Relaxed structures: R-3m SmSI(0001) on Fd-3m Si(111)

3 cells of SmSI(0001) on 4 of Si(111), with [1-100] along [10-1]; the film is strained by −2.7% and −2.7% in the plane and +2.8% along its normal. The learned potential PET-MAD placed the film on the substrate, for up to three pairs of terminations. DFT then relaxed up to 6 Å on each side of the interface, with the rest of the substrate held and the rest of the film rigid, and the same atoms of each slab alone.

The interface (4 H, 12 I, 12 S, 64 Si and 12 Sm atoms), relaxed in r2SCAN+rVV10:
104
Lattice="7.6806 0 0 -3.8403 6.6516 0 0 0 60.48" pbc="T T F"
H 0.012 0.006 7.172
H 3.852 0.006 7.172
H -1.909 3.332 7.172
H 1.932 3.332 7.172
Si 0.009 0.004 8.666
Si 3.849 0.004 8.666
Si -1.912 3.33 8.666
Si 1.929 3.33 8.666
Si 1.928 1.111 9.422
Si 5.768 1.111 9.422
Si 0.008 4.437 9.422
Si 3.848 4.437 9.422
Si 1.929 1.112 11.771
Si 5.77 1.112 11.771
Si 0.009 4.438 11.771
Si 3.85 4.438 11.771
Si 0.01 2.22 12.55
Si 3.85 2.22 12.55
Si -1.911 5.546 12.55
Si 1.93 5.546 12.55
Si 0 2.217 14.897
Si 3.84 2.217 14.897
Si -1.92 5.543 14.897
Si 1.92 5.543 14.897
Si 0 0 15.681
Si 3.84 0 15.681
Si -1.92 3.326 15.681
Si 1.92 3.326 15.681
Si 0 0 18.033
Si 3.84 0 18.033
Si -1.92 3.326 18.033
Si 1.92 3.326 18.033
Si 1.92 1.109 18.817
Si 5.76 1.109 18.817
Si 0 4.434 18.817
Si 3.84 4.434 18.817
Si 1.92 1.109 21.168
Si 5.76 1.109 21.168
Si 0 4.434 21.168
Si 3.84 4.434 21.168
Si 0 2.217 21.952
Si 3.84 2.217 21.952
Si -1.92 5.543 21.952
Si 1.92 5.543 21.952
Si 0 2.217 24.304
Si 3.84 2.217 24.304
Si -1.92 5.543 24.304
Si 1.92 5.543 24.304
Si 0 0 25.088
Si 3.84 0 25.088
Si -1.92 3.326 25.088
Si 1.92 3.326 25.088
Si 0 0.002 27.446
Si -1.915 3.325 27.449
Si 1.92 3.323 27.445
Si 3.844 0 27.454
Si 1.924 1.105 28.228
Si 5.76 1.107 28.238
Si 0.005 4.439 28.23
Si 3.841 4.434 28.227
Si 1.813 1.181 30.595
Si 5.857 1.199 30.614
Si -0.019 4.324 30.603
Si 3.841 4.431 30.626
Si 1.88 5.576 31.008
Si 3.825 2.186 31.13
Si -1.903 5.581 31.091
Si 0.009 2.231 31.68
I 1.495 0.21 34.519
I 5.274 2.47 34.52
I 1.487 4.69 34.479
Sm 6.595 0.243 36.56
Sm 2.757 2.454 36.57
Sm -1.091 4.675 36.568
S 4.038 0.237 37.405
S 0.194 2.457 37.395
S 4.029 4.677 37.406
S 6.593 0.24 39.446
S 2.752 2.457 39.446
S -1.088 4.674 39.446
Sm 4.034 0.239 40.281
Sm 0.194 2.457 40.281
Sm 4.034 4.674 40.281
I 1.472 0.241 42.325
I 5.312 2.458 42.325
I 1.472 4.676 42.325
I 6.592 0.239 45.701
I 2.752 2.456 45.701
I -1.088 4.673 45.701
Sm 4.033 0.24 47.747
Sm 0.193 2.458 47.747
Sm 4.033 4.675 47.747
S 1.473 0.24 48.582
S 5.313 2.457 48.582
S 1.473 4.674 48.582
S 4.038 0.243 50.578
S 0.198 2.46 50.578
S 4.038 4.677 50.578
Sm 1.478 0.243 51.362
Sm 5.319 2.46 51.362
Sm 1.478 4.677 51.362
I 6.598 0.246 53.353
I 2.758 2.463 53.353
I -1.083 4.68 53.353

The strained slab of R-3m SmSI(0001) alone (12 I, 12 S and 12 Sm atoms), relaxed in r2SCAN+rVV10:
36
Lattice="7.6806 0 0 -3.8403 6.6516 0 0 0 32" pbc="T T F"
I 1.483 0.242 6.496
I 5.323 2.459 6.496
I 1.483 4.676 6.496
Sm 6.604 0.242 8.543
Sm 2.763 2.459 8.543
Sm -1.077 4.676 8.543
S 4.043 0.242 9.389
S 0.203 2.459 9.389
S 4.043 4.676 9.389
S 6.604 0.244 11.438
S 2.764 2.461 11.438
S -1.076 4.678 11.438
Sm 4.045 0.243 12.273
Sm 0.205 2.461 12.273
Sm 4.045 4.678 12.273
I 1.483 0.245 14.317
I 5.324 2.462 14.317
I 1.483 4.679 14.317
I 6.604 0.243 17.693
I 2.764 2.46 17.693
I -1.076 4.677 17.693
Sm 4.045 0.244 19.739
Sm 0.204 2.461 19.739
Sm 4.045 4.679 19.739
S 1.485 0.244 20.574
S 5.325 2.461 20.574
S 1.485 4.678 20.574
S 4.05 0.247 22.57
S 0.209 2.464 22.57
S 4.05 4.681 22.57
Sm 1.49 0.247 23.354
Sm 5.33 2.464 23.354
Sm 1.49 4.681 23.354
I 6.61 0.25 25.345
I 2.769 2.467 25.345
I -1.071 4.684 25.345
